Relaxed structures from a DFT study of interstitial H in amorphous In-Ga oxide (In:Ga = 1:2)

They can include metastable forms and reference structures, such as a clean host or a free molecule. Learned potentials proposed many of the starting structures, and made any amorphous part.

A periodic cell (Ga48HIn24O108, charge +1), relaxed in HSE06:
181
Lattice="13.1812 0 0 0 13.1812 0 0 0 13.1812" pbc="T T T"
Ga 8.024 0.365 0.029
O 5.881 10.671 0.061
In 1.32 8.687 0.217
O 8.103 8.655 0.235
In 3.731 10.835 0.234
Ga 4.074 3.126 0.298
O 2.873 4.475 0.548
O 7.846 5.503 0.496
O 1.454 1.903 0.605
O 8.652 1.918 0.676
O 8.469 12.001 0.901
In 7.361 3.548 0.996
In 12.062 6.578 1.017
O 5.235 7.382 1.022
Ga 9.725 8.757 1.041
Ga 4.774 0.51 1.114
O 3.219 12.698 1.101
O 1.648 10.539 1.459
Ga 6.851 11.257 1.528
Ga 10.448 11.857 1.506
In 7.232 7.199 1.57
In 10.541 2.135 1.721
Ga 0.746 12.121 1.714
O 4.332 2.134 1.953
O 2.201 8.066 2.129
O 12.261 11.412 2.124
O 9.338 3.772 2.235
H 10.024 4.491 2.244
Ga 2.293 4.918 2.217
O 9.313 7.356 2.166
O 0.599 5.742 2.292
O 12.505 8.167 2.321
O 4.194 10.07 2.31
O 10.055 10.13 2.258
Ga 0.986 2.031 2.352
O 12.437 2.784 2.352
O 5.721 12.532 2.353
O 10.36 0.229 2.566
O 11.236 5.384 2.597
O 7.232 9.915 2.643
In 4.33 7.74 2.867
O 1.062 0.299 2.992
O 6.695 3.51 2.964
Ga 12.117 9.841 3.088
Ga 2.397 9.927 3.14
Ga 12.777 4.411 3.223
O 1.611 3.511 3.263
O 3.501 5.762 3.282
Ga 0.854 7.557 3.287
O 6.31 7.196 3.465
Ga 4.674 11.433 3.48
Ga 10.031 6.406 3.56
Ga 8.675 10.135 3.692
In 5.108 2.525 3.786
O 0.685 9.559 3.97
O 2.913 11.634 4.07
O 7.909 1.127 4.227
In 8.323 3.466 4.217
Ga 9.628 0.465 4.283
O 8.579 5.653 4.43
O 3.406 8.856 4.412
O 10.165 2.426 4.459
O 8.686 11.757 4.591
O 8.797 8.58 4.696
O 11.265 10.064 4.701
Ga 1.783 12.96 4.66
Ga 7.538 7.189 4.785
O 5.226 0.757 4.888
O 1.195 6.689 4.863
O 11.03 7.1 4.871
O 5.878 11.322 4.854
Ga 6.91 12.943 4.934
O 12.409 4.44 5.037
O 4.578 3.852 5.264
In 2.991 5.359 5.254
Ga 11.479 2.944 5.604
O 0.408 12.229 5.607
O 2.556 1.113 5.703
Ga 10.509 8.675 5.746
O 12.808 1.695 5.762
O 10.422 0.071 5.918
In 12.631 6.389 5.939
In 13.119 10.192 5.95
O 7.51 3.526 6.223
Ga 3.142 8.647 6.184
O 3.806 6.901 6.398
Ga 12.196 13.126 6.445
Ga 4.213 0.762 6.481
O 6.905 7.543 6.499
O 12.186 8.452 6.648
Ga 5.681 3.643 6.723
In 1.234 2.441 6.832
O 1.981 4.37 6.757
In 9.308 11.674 6.782
O 7.307 12.636 6.795
O 1.7 9.526 6.888
In 5.621 10.993 6.86
O 9.452 9.607 7.022
O 10.656 3.464 7.211
Ga 5.4 6.817 7.34
O 4.501 9.306 7.29
O 11.757 11.367 7.289
O 5.291 1.982 7.399
Ga 8.823 3.347 7.498
O 4.39 12.473 7.561
Ga 8.023 8.652 7.669
O 5.319 5.017 7.849
O 0.004 6.385 7.906
O 10.417 7.153 8.006
O 8.828 1.593 8.088
O 7.111 10.219 8.129
O 12.136 0.74 8.163
Ga 1.187 5.072 8.317
In 6.833 0.912 8.374
O 0.1 3.549 8.428
O 1.967 1.528 8.525
Ga 12.084 7.831 8.495
Ga 1.471 9.891 8.728
Ga 10.368 0.814 8.793
O 8.505 4.582 8.807
Ga 11.541 3.553 8.895
O 7.973 7.467 8.994
O 12.866 9.542 9.005
O 1.788 11.709 8.982
O 9.86 12.227 9.013
O 5.19 7.327 9.12
Ga 11.631 10.97 9.102
Ga 9.521 6.192 9.248
Ga 4.275 8.93 9.159
In 0.588 0.173 9.393
O 2.263 5.599 9.626
O 2.577 8.839 9.629
Ga 6.722 11.043 9.747
In 3.706 12.151 9.735
O 10.972 4.987 9.821
In 4.357 5.289 9.831
O 6.75 2.412 9.937
O 4.972 10.473 9.902
O 6.526 12.812 9.903
O 4.154 0.956 9.997
O 10.837 2.149 10.022
Ga 2.762 2.126 10.097
Ga 7.548 3.983 10.294
Ga 6.973 6.991 10.436
O 12.002 7.513 10.387
O 12.372 12.184 10.431
O 10.678 10.073 10.483
O 6.322 5.287 10.601
O 3.451 3.605 10.871
O 8.793 6.446 11.018
O 1.349 1.249 11.122
O 7.876 10.538 11.07
In 9.596 11.723 11.16
In 12.228 5.717 11.277
In 5.589 1.513 11.381
O 6.066 8.175 11.546
Ga 11.697 8.91 11.497
O 8.982 0.5 11.592
O 0.362 4.17 11.569
Ga 9.872 2.155 11.667
O 8.789 3.671 11.686
O 3.851 6.279 11.664
O 3.041 12.011 11.748
In 2.112 5.253 11.819
O 13.152 9.834 12.212
Ga 12.642 11.606 12.185
Ga 6.989 9.557 12.328
In 0.038 2.339 12.402
Ga 9.193 5.403 12.444
Ga 4.525 7.657 12.554
Ga 2.323 0.3 12.7
O 3.835 1.477 12.668
O 0.529 6.779 12.749
O 3.245 8.963 12.692
O 11.262 2.076 12.882
O 5.801 3.246 12.858
O 10.963 5.356 12.889
O 10.895 11.738 12.867
O 6.215 0.397 13.048
O 11.028 8.227 13.089
O 0.522 12.736 13.156

A periodic cell (Ga48HIn24O108, charge +1), relaxed in r2SCAN:
181
Lattice="13.1812 0 0 0 13.1812 0 0 0 13.1812" pbc="T T T"
O 5.906 10.699 0.122
In 1.282 8.671 0.184
Ga 8.222 0.566 0.26
O 7.973 8.618 0.349
In 3.726 10.831 0.254
O 2.891 4.473 0.438
O 1.595 1.89 0.496
O 7.891 5.215 0.651
Ga 9.678 8.724 0.925
Ga 4.842 0.598 1.032
In 11.795 6.533 1.035
O 5.282 7.194 1.012
O 8.526 12.071 0.959
O 8.689 2.147 1.073
In 6.918 3.365 1.095
O 3.29 12.745 1.115
O 1.693 10.528 1.423
Ga 10.523 11.817 1.402
Ga 6.886 11.41 1.517
In 7.298 6.949 1.62
O 4.749 2.334 1.669
Ga 0.747 12.096 1.657
In 10.727 2.164 1.864
O 9.513 7.226 1.997
O 12.303 11.303 2.031
O 2.183 8.042 2.092
O 10.105 10.077 2.104
Ga 2.452 4.786 2.179
Ga 1.26 2.004 2.284
O 12.746 2.797 2.322
O 12.545 8.025 2.272
O 4.221 10.077 2.318
O 0.697 5.525 2.397
O 5.725 12.61 2.356
O 10.456 0.138 2.475
O 11.087 5.108 2.548
In 4.287 7.767 2.779
O 7.444 10.152 2.76
O 1.073 0.274 2.905
H 6.847 9.411 3.015
Ga 12.138 9.732 2.995
O 6.607 3.561 3.125
O 2.397 3.175 3.156
Ga 12.645 4.386 3.241
Ga 0.89 7.368 3.211
Ga 2.348 9.91 3.153
O 3.531 5.795 3.263
O 6.341 7.76 3.374
Ga 4.602 11.532 3.43
Ga 9.914 6.193 3.517
In 4.698 2.71 3.693
Ga 9.123 10.16 3.771
O 10.237 2.346 3.914
O 0.62 9.556 3.936
O 8.194 5.757 3.992
O 2.855 11.619 4.059
Ga 9.621 0.394 4.164
O 7.902 1.11 4.194
In 8.148 3.334 4.439
O 3.351 8.835 4.387
O 11.074 9.898 4.516
O 8.796 8.549 4.637
O 8.893 11.773 4.591
Ga 1.694 12.948 4.605
Ga 7.451 7.288 4.751
O 5.835 11.447 4.795
O 5.032 0.918 4.87
O 1.166 6.703 4.88
O 10.897 6.9 4.859
Ga 6.691 13.158 4.921
O 12.458 4.351 5.061
O 4.462 3.965 5.297
In 2.926 5.432 5.264
O 0.264 12.194 5.439
Ga 11.203 2.975 5.543
O 12.673 1.751 5.619
O 2.367 1.098 5.686
O 9.625 4.025 5.739
Ga 10.431 8.513 5.747
O 10.336 0.31 5.93
In 12.578 6.3 5.927
In 13.045 10.176 5.899
Ga 3.135 8.7 6.174
Ga 12.144 0.013 6.301
O 7.22 3.234 6.397
O 3.772 6.954 6.425
Ga 3.999 0.785 6.511
O 6.883 7.544 6.504
O 12.154 8.403 6.529
O 1.896 4.387 6.727
O 7.223 12.73 6.722
In 1.038 2.466 6.826
Ga 5.472 3.606 6.786
O 1.662 9.554 6.838
In 5.629 11.065 6.819
In 9.312 11.747 6.765
O 9.416 9.603 6.956
O 11.601 11.36 7.118
O 4.505 9.367 7.271
Ga 8.899 3.423 7.364
Ga 5.364 6.82 7.357
O 4.973 1.991 7.496
O 10.86 2.886 7.532
O 4.293 12.452 7.519
Ga 7.997 8.705 7.673
O 5.217 5.038 7.89
O 0.018 6.407 7.893
O 10.424 7.134 7.933
O 12.267 0.644 8.06
O 7.135 10.313 8.116
In 6.772 1.058 8.235
O 8.756 1.709 8.185
Ga 1.229 5.109 8.32
O 2.041 1.543 8.449
Ga 12.075 7.855 8.432
Ga 10.458 1.059 8.546
O 0.228 3.559 8.579
O 8.517 4.646 8.715
Ga 1.442 9.899 8.678
O 12.811 9.605 8.862
O 1.761 11.707 8.923
O 9.926 12.39 8.939
Ga 11.671 3.546 9.039
O 8.043 7.567 9.044
Ga 11.576 11.075 8.991
O 5.234 7.388 9.127
Ga 4.298 8.979 9.146
Ga 9.519 6.202 9.223
In 0.622 0.206 9.363
O 2.308 5.606 9.643
O 2.585 8.893 9.604
In 3.649 12.115 9.7
O 6.566 2.524 9.78
O 10.968 5.009 9.813
Ga 6.747 11.121 9.752
In 4.386 5.278 9.879
O 5.007 10.517 9.919
O 6.68 12.918 9.867
O 4.191 0.889 9.985
Ga 2.829 2.098 10.043
O 11.088 2.052 10.11
Ga 7.55 3.968 10.174
O 12.007 7.569 10.323
Ga 6.995 7.025 10.434
O 10.629 10.148 10.377
O 12.4 12.188 10.367
O 6.364 5.314 10.577
O 3.415 3.567 10.999
O 1.401 1.251 11.084
O 8.781 6.409 11.059
O 7.879 10.603 11.108
In 9.59 11.87 11.068
In 5.792 1.317 11.275
In 12.171 5.788 11.293
Ga 11.649 8.989 11.397
O 0.309 4.202 11.54
Ga 10.021 2.189 11.62
O 8.801 3.581 11.56
O 6.07 8.204 11.55
O 3.85 6.271 11.673
O 3.008 11.948 11.745
O 9.039 0.614 11.764
In 2.018 5.368 11.83
O 13.154 9.832 12.141
Ga 12.675 11.619 12.105
Ga 6.989 9.582 12.347
In 0.076 2.348 12.378
Ga 9.093 5.238 12.436
O 5.853 3.274 12.528
O 3.966 1.359 12.567
Ga 4.567 7.624 12.572
Ga 2.368 0.294 12.664
O 3.274 8.917 12.742
O 0.454 6.757 12.778
O 10.916 11.735 12.768
Ga 4.042 3.191 12.92
O 10.884 5.282 12.854
O 11.295 2.145 12.98
O 10.986 8.236 12.964
O 6.419 0.486 13.12
O 0.531 12.748 13.114

A periodic cell (Ga48HIn24O108, charge +1), relaxed in HSE06:
181
Lattice="13.1812 0 0 0 13.1812 0 0 0 13.1812" pbc="T T T"
O 5.907 10.689 0.118
Ga 8.209 0.559 0.248
In 1.305 8.687 0.173
O 7.978 8.626 0.324
In 3.732 10.844 0.262
O 2.901 4.47 0.432
O 1.563 1.874 0.51
O 7.879 5.229 0.64
Ga 9.671 8.717 0.934
Ga 4.846 0.609 1.033
In 11.841 6.553 1.012
O 5.264 7.212 1.003
O 8.514 12.075 0.956
O 8.688 2.136 1.062
In 6.937 3.37 1.099
O 3.303 12.753 1.111
O 1.699 10.533 1.428
Ga 10.515 11.804 1.398
Ga 6.883 11.402 1.512
In 7.277 6.972 1.582
O 4.78 2.33 1.69
Ga 0.736 12.087 1.666
In 10.726 2.129 1.859
O 9.442 7.249 2.02
O 12.294 11.289 2.026
O 2.18 8.051 2.084
O 10.086 10.079 2.098
Ga 2.464 4.761 2.178
Ga 1.242 1.994 2.297
O 12.729 2.794 2.328
O 12.544 8.011 2.309
O 4.22 10.081 2.321
O 5.724 12.6 2.345
O 0.71 5.503 2.383
O 10.45 0.124 2.47
O 11.111 5.18 2.531
In 4.283 7.768 2.777
O 7.432 10.149 2.763
O 1.068 0.262 2.919
H 6.847 9.403 3.008
Ga 12.154 9.729 3.008
O 2.398 3.158 3.141
O 6.639 3.553 3.122
Ga 12.63 4.393 3.225
Ga 0.909 7.324 3.18
Ga 2.346 9.916 3.156
O 3.51 5.803 3.263
O 6.341 7.729 3.356
Ga 4.609 11.532 3.43
Ga 9.913 6.222 3.512
In 4.741 2.703 3.698
Ga 9.118 10.155 3.768
O 10.252 2.343 3.9
O 0.622 9.605 3.946
O 8.223 5.742 4.04
O 2.866 11.627 4.057
Ga 9.628 0.393 4.164
O 7.917 1.112 4.223
In 8.16 3.344 4.45
O 3.345 8.831 4.376
O 11.066 9.892 4.507
O 8.784 8.554 4.64
O 8.901 11.768 4.59
Ga 1.7 12.941 4.62
Ga 7.455 7.277 4.738
O 5.831 11.461 4.803
O 5.058 0.926 4.876
O 1.161 6.692 4.861
O 10.875 6.903 4.883
Ga 6.709 13.156 4.942
O 12.439 4.367 5.041
O 4.457 3.952 5.29
In 2.93 5.429 5.264
Ga 11.217 2.972 5.543
O 0.276 12.2 5.474
O 2.382 1.082 5.71
O 12.691 1.765 5.657
O 9.635 3.986 5.749
Ga 10.425 8.526 5.747
O 10.359 0.292 5.914
In 12.575 6.319 5.903
In 13.043 10.18 5.905
Ga 3.127 8.705 6.163
Ga 12.156 0.021 6.318
O 7.221 3.279 6.388
O 3.765 6.959 6.407
Ga 4.027 0.78 6.507
O 6.867 7.541 6.488
O 12.145 8.414 6.526
O 1.897 4.39 6.723
In 9.338 11.742 6.748
O 7.24 12.71 6.732
In 1.063 2.47 6.841
Ga 5.472 3.607 6.783
O 1.659 9.562 6.833
In 5.628 11.064 6.816
O 9.391 9.606 6.947
O 11.592 11.353 7.126
Ga 5.354 6.817 7.342
O 4.494 9.377 7.252
Ga 8.895 3.406 7.365
O 5.01 1.981 7.489
O 10.856 2.863 7.54
O 4.314 12.456 7.523
Ga 7.98 8.695 7.664
O 5.182 5.04 7.876
O 0.015 6.416 7.863
O 10.422 7.158 7.97
O 12.262 0.62 8.083
O 7.1 10.285 8.118
O 8.752 1.684 8.153
In 6.782 1.037 8.25
Ga 1.215 5.119 8.308
Ga 12.081 7.856 8.435
O 2.018 1.56 8.48
Ga 10.455 1.053 8.556
O 0.214 3.578 8.566
O 8.529 4.621 8.727
Ga 1.443 9.909 8.672
O 12.814 9.607 8.857
O 1.777 11.712 8.94
Ga 11.661 3.54 9.032
O 8.019 7.542 9.022
Ga 11.58 11.076 9
O 9.931 12.385 8.955
O 5.212 7.389 9.108
Ga 4.292 8.986 9.121
Ga 9.511 6.191 9.219
In 0.628 0.2 9.372
O 2.287 5.591 9.647
O 2.584 8.895 9.581
Ga 6.736 11.112 9.742
In 3.657 12.12 9.715
O 6.608 2.49 9.807
O 10.979 5.013 9.803
In 4.363 5.304 9.864
O 4.996 10.516 9.908
O 6.648 12.903 9.863
O 4.175 0.892 10.001
Ga 2.817 2.099 10.069
O 11.067 2.059 10.111
Ga 7.547 3.964 10.185
O 12.045 7.57 10.335
Ga 6.987 7.012 10.422
O 10.646 10.149 10.397
O 12.422 12.174 10.37
O 6.343 5.306 10.544
O 3.422 3.577 10.992
O 8.763 6.395 11.046
O 1.385 1.258 11.097
O 7.874 10.61 11.096
In 9.593 11.86 11.07
In 5.776 1.313 11.277
In 12.167 5.783 11.283
Ga 11.66 8.98 11.41
O 6.074 8.195 11.543
Ga 10.016 2.185 11.628
O 8.81 3.588 11.566
O 0.308 4.219 11.575
O 3.832 6.288 11.662
O 9.052 0.603 11.768
In 2.018 5.372 11.834
O 3.027 11.964 11.756
Ga 12.673 11.615 12.111
O 13.151 9.83 12.161
Ga 6.987 9.584 12.33
In 0.077 2.362 12.388
Ga 9.094 5.245 12.435
O 5.866 3.272 12.544
O 3.954 1.383 12.579
Ga 4.559 7.637 12.559
Ga 2.366 0.297 12.678
O 3.28 8.939 12.739
O 10.883 5.326 12.846
O 0.466 6.775 12.789
O 10.914 11.741 12.767
Ga 4.058 3.211 12.899
O 11.3 2.157 12.98
O 10.99 8.241 12.983
O 6.409 0.485 13.105
O 0.539 12.726 13.121

A periodic cell (Ga48HIn24O108, charge +1), relaxed in r2SCAN:
181
Lattice="13.1812 0 0 0 13.1812 0 0 0 13.1812" pbc="T T T"
O 5.893 10.744 0.033
Ga 4.017 3.146 0.151
O 8.083 8.608 0.178
In 1.27 8.685 0.219
In 3.722 10.847 0.198
Ga 8.183 0.582 0.253
O 1.573 1.918 0.515
O 2.851 4.512 0.502
O 7.909 5.354 0.659
Ga 9.726 8.722 0.941
O 8.508 12.084 0.918
In 11.959 6.493 1.046
O 5.267 7.357 0.978
Ga 4.843 0.545 1.068
O 8.702 2.164 1.056
In 7.044 3.496 1.082
O 3.274 12.742 1.069
O 1.679 10.553 1.399
Ga 10.484 11.815 1.41
Ga 6.888 11.323 1.5
In 7.264 7.159 1.597
Ga 0.741 12.124 1.649
O 4.546 2.236 1.79
In 10.726 2.178 1.869
O 12.292 11.333 2.016
O 9.398 7.302 2.067
O 2.182 8.047 2.094
Ga 2.35 4.865 2.23
O 10.085 10.084 2.158
Ga 1.236 2.037 2.309
O 12.72 2.824 2.333
O 12.527 8.083 2.261
O 4.19 10.072 2.269
O 5.739 12.575 2.335
O 0.602 5.603 2.394
O 10.438 0.152 2.457
O 11.069 5.127 2.527
O 7.27 9.955 2.585
In 4.304 7.779 2.801
O 1.076 0.29 2.912
Ga 12.083 9.777 2.991
O 6.632 3.503 3.099
Ga 2.371 9.947 3.113
O 2.284 3.262 3.206
Ga 12.612 4.406 3.263
O 3.489 5.822 3.281
Ga 0.865 7.518 3.281
O 6.247 7.342 3.44
Ga 4.665 11.458 3.417
Ga 9.92 6.223 3.489
Ga 8.728 10.149 3.63
In 4.751 2.705 3.757
O 10.252 2.364 3.918
O 0.653 9.538 3.902
O 2.902 11.637 4.034
Ga 9.628 0.391 4.139
O 7.93 1.129 4.229
O 8.314 5.671 4.157
O 3.374 8.881 4.379
In 8.186 3.377 4.46
O 8.827 11.748 4.537
O 8.753 8.58 4.63
O 11.21 9.988 4.593
Ga 1.739 12.957 4.599
O 10.939 6.996 4.774
Ga 7.471 7.224 4.753
O 5.875 11.431 4.795
O 5.101 0.914 4.901
O 1.155 6.727 4.901
Ga 6.753 13.132 4.933
O 12.454 4.367 5.082
O 4.475 3.97 5.325
In 2.917 5.43 5.267
O 0.344 12.198 5.501
O 2.421 1.135 5.649
O 12.7 1.748 5.643
Ga 11.23 2.955 5.566
Ga 10.428 8.61 5.652
O 9.674 3.972 5.812
O 10.381 0.253 5.872
In 12.536 6.335 5.921
In 13.025 10.17 5.864
Ga 3.127 8.691 6.146
Ga 12.18 0 6.321
O 7.248 3.249 6.409
O 3.778 6.958 6.422
Ga 4.034 0.795 6.504
O 6.893 7.531 6.506
O 12.109 8.414 6.561
In 9.354 11.722 6.7
O 7.263 12.689 6.746
In 1.069 2.477 6.83
Ga 5.502 3.593 6.803
O 1.937 4.399 6.78
O 1.632 9.502 6.829
In 5.649 11.065 6.807
O 9.409 9.605 6.96
O 11.613 11.355 7.144
Ga 5.388 6.78 7.324
O 4.433 9.426 7.272
Ga 8.925 3.38 7.402
O 5.015 1.98 7.516
O 4.309 12.458 7.511
O 10.913 2.834 7.592
Ga 8.019 8.662 7.676
O 5.222 5.023 7.895
O 13.154 6.399 7.888
O 10.39 7.114 7.951
O 12.298 0.608 8.088
O 7.055 10.215 8.138
O 8.779 1.663 8.194
In 6.792 1.03 8.278
Ga 1.238 5.167 8.342
O 2.026 1.454 8.399
Ga 12.027 7.851 8.43
Ga 10.497 1.043 8.598
Ga 1.404 9.885 8.63
O 0.312 3.576 8.652
O 8.54 4.608 8.745
O 12.81 9.591 8.897
O 8.024 7.525 9.05
Ga 11.555 11.068 9.012
O 1.874 11.6 9
O 9.942 12.384 8.977
Ga 11.733 3.525 9.076
O 5.203 7.358 9.089
Ga 4.381 8.972 9.093
Ga 9.53 6.168 9.236
In 0.673 0.11 9.36
H 2.35 7.667 9.492
O 2.567 8.658 9.462
O 2.264 5.982 9.592
Ga 6.708 11.079 9.742
In 3.778 12.222 9.685
O 10.994 4.985 9.828
O 6.434 12.856 9.827
O 6.648 2.498 9.851
In 4.385 5.319 9.861
O 4.144 1.023 9.991
Ga 2.734 2.166 9.975
O 4.943 10.466 9.957
O 11.107 2.048 10.159
Ga 7.58 3.985 10.216
O 12.014 7.572 10.326
O 10.627 10.135 10.403
O 12.434 12.151 10.372
Ga 7.048 7.012 10.493
O 6.371 5.316 10.591
O 3.276 3.711 10.753
O 1.375 1.267 11.058
O 8.822 6.405 11.065
O 7.875 10.627 11.068
In 9.59 11.869 11.095
In 5.677 1.471 11.333
In 12.193 5.795 11.292
Ga 11.65 8.977 11.422
O 0.326 4.207 11.543
O 6.065 8.227 11.506
Ga 10.007 2.199 11.649
O 8.8 3.614 11.634
O 3.852 6.299 11.665
O 3.057 12.022 11.698
O 9.014 0.627 11.757
In 2.058 5.329 11.825
O 13.167 9.828 12.137
Ga 12.675 11.61 12.122
Ga 6.997 9.604 12.316
In 0.061 2.343 12.367
Ga 9.146 5.294 12.484
Ga 4.542 7.688 12.536
Ga 2.364 0.329 12.64
O 3.909 1.46 12.586
O 3.218 8.961 12.638
O 5.739 3.38 12.693
O 0.5 6.753 12.769
O 10.916 11.73 12.777
O 10.936 5.297 12.877
O 11.293 2.147 12.993
O 11.046 8.209 13.003
O 6.378 0.586 13.12
O 0.536 12.765 13.097

A periodic cell (Ga48HIn24O108, charge +1), relaxed in HSE06:
181
Lattice="13.1812 0 0 0 13.1812 0 0 0 13.1812" pbc="T T T"
O 5.897 10.739 0.014
Ga 8.145 0.58 0.222
O 8.09 8.636 0.18
In 1.295 8.696 0.2
In 3.731 10.858 0.194
Ga 3.991 3.152 0.329
O 1.521 1.911 0.547
O 2.821 4.527 0.528
O 7.942 5.405 0.629
O 8.484 12.1 0.904
O 8.71 2.157 1.016
In 7.139 3.552 1.044
In 12.004 6.514 1.034
O 5.258 7.367 0.971
Ga 9.73 8.733 0.953
Ga 4.813 0.549 1.113
O 3.264 12.735 1.063
O 1.675 10.559 1.404
Ga 10.474 11.824 1.405
Ga 6.878 11.323 1.483
In 7.252 7.197 1.575
Ga 0.744 12.131 1.657
O 4.426 2.189 1.935
In 10.7 2.154 1.85
O 12.284 11.355 2.02
O 9.351 7.346 2.092
O 2.167 8.061 2.084
Ga 2.277 4.907 2.235
O 10.065 10.11 2.159
Ga 1.153 2.05 2.332
O 12.632 2.829 2.296
O 0.546 5.669 2.349
O 12.491 8.11 2.28
O 4.19 10.073 2.264
O 5.729 12.559 2.335
O 10.413 0.153 2.458
O 11.077 5.181 2.513
O 7.256 9.967 2.576
In 4.294 7.769 2.797
O 1.07 0.294 2.933
Ga 12.082 9.805 2.998
O 6.75 3.479 3.055
Ga 2.375 9.953 3.103
O 1.987 3.388 3.247
Ga 12.619 4.414 3.232
O 3.464 5.826 3.267
Ga 0.844 7.554 3.274
O 6.245 7.327 3.417
Ga 4.68 11.432 3.434
Ga 9.931 6.258 3.476
Ga 8.703 10.154 3.627
In 5.026 2.599 3.827
O 10.25 2.372 3.919
O 0.651 9.556 3.903
O 2.913 11.639 4.027
Ga 9.633 0.418 4.144
O 8.34 5.677 4.159
O 7.935 1.131 4.276
O 3.368 8.878 4.361
In 8.262 3.414 4.463
O 8.765 11.763 4.538
O 8.741 8.594 4.629
O 11.207 10.009 4.599
Ga 1.756 12.952 4.611
Ga 7.472 7.222 4.729
O 10.92 7.01 4.793
O 5.884 11.372 4.814
O 5.192 0.827 4.937
O 1.151 6.718 4.867
O 12.442 4.387 5.049
Ga 6.861 13.021 4.964
In 2.925 5.375 5.231
O 4.493 3.894 5.297
O 0.361 12.201 5.527
Ga 11.262 2.971 5.568
O 2.468 1.106 5.673
O 12.72 1.76 5.675
Ga 10.426 8.626 5.65
O 10.407 0.213 5.846
O 9.715 3.98 5.836
In 12.544 6.352 5.886
In 13.024 10.177 5.87
Ga 3.107 8.663 6.123
Ga 12.195 0.005 6.335
O 7.268 3.327 6.366
O 3.775 6.93 6.368
Ga 4.092 0.765 6.504
O 6.882 7.509 6.478
O 12.109 8.426 6.553
In 9.383 11.704 6.694
In 1.111 2.472 6.827
Ga 5.521 3.583 6.8
O 1.951 4.392 6.765
O 1.633 9.506 6.821
In 5.638 11.028 6.818
O 7.307 12.614 6.787
O 9.385 9.598 6.949
O 11.6 11.348 7.154
Ga 5.373 6.77 7.292
O 4.412 9.395 7.251
Ga 8.925 3.361 7.392
O 5.092 1.95 7.509
O 4.332 12.439 7.521
O 10.91 2.795 7.595
Ga 8.01 8.624 7.655
O 13.144 6.398 7.849
O 5.197 5.015 7.87
O 10.389 7.152 7.982
O 12.302 0.576 8.108
O 7.008 10.134 8.139
O 8.765 1.638 8.156
In 6.81 0.972 8.333
Ga 1.232 5.175 8.314
O 2.011 1.463 8.419
Ga 12.041 7.857 8.421
Ga 10.496 1.037 8.604
O 0.303 3.59 8.622
Ga 1.419 9.908 8.622
O 8.569 4.572 8.756
O 12.825 9.603 8.881
O 7.992 7.463 9.008
Ga 11.569 11.075 9.024
O 1.922 11.607 9.025
O 9.952 12.388 9.004
Ga 11.729 3.519 9.062
O 5.178 7.338 9.059
Ga 4.359 8.953 9.069
Ga 9.537 6.156 9.222
In 0.697 0.095 9.367
O 2.551 8.65 9.446
H 2.327 7.666 9.474
O 2.247 5.992 9.569
Ga 6.693 11.017 9.727
In 3.846 12.238 9.711
O 11.02 4.994 9.814
In 4.365 5.343 9.83
O 6.336 12.772 9.78
O 6.716 2.434 9.932
O 4.131 1.055 10.041
Ga 2.707 2.178 9.987
O 4.927 10.421 9.959
O 11.076 2.059 10.147
Ga 7.597 3.973 10.217
O 12.052 7.581 10.324
O 10.649 10.142 10.419
O 12.467 12.139 10.376
Ga 7.044 6.981 10.474
O 6.36 5.286 10.562
O 3.27 3.738 10.695
O 8.82 6.399 11.037
O 1.36 1.279 11.073
O 7.877 10.621 11.053
In 9.59 11.859 11.096
In 12.224 5.802 11.271
In 5.589 1.605 11.406
Ga 11.661 8.97 11.428
O 6.087 8.199 11.505
Ga 9.997 2.19 11.648
O 0.341 4.218 11.556
O 3.846 6.31 11.646
O 9.006 0.616 11.748
O 8.809 3.627 11.652
O 3.099 12.058 11.709
In 2.078 5.316 11.815
Ga 12.672 11.61 12.129
O 13.162 9.83 12.158
Ga 7 9.598 12.299
In 0.057 2.365 12.38
Ga 9.188 5.322 12.461
Ga 4.543 7.689 12.523
O 3.234 8.977 12.637
Ga 2.354 0.337 12.652
O 3.864 1.524 12.661
O 5.685 3.415 12.82
O 0.522 6.776 12.752
O 10.911 11.747 12.776
O 10.968 5.341 12.856
O 11.291 2.143 12.974
O 11.04 8.217 13.009
O 6.334 0.647 13.14
O 0.548 12.747 13.1
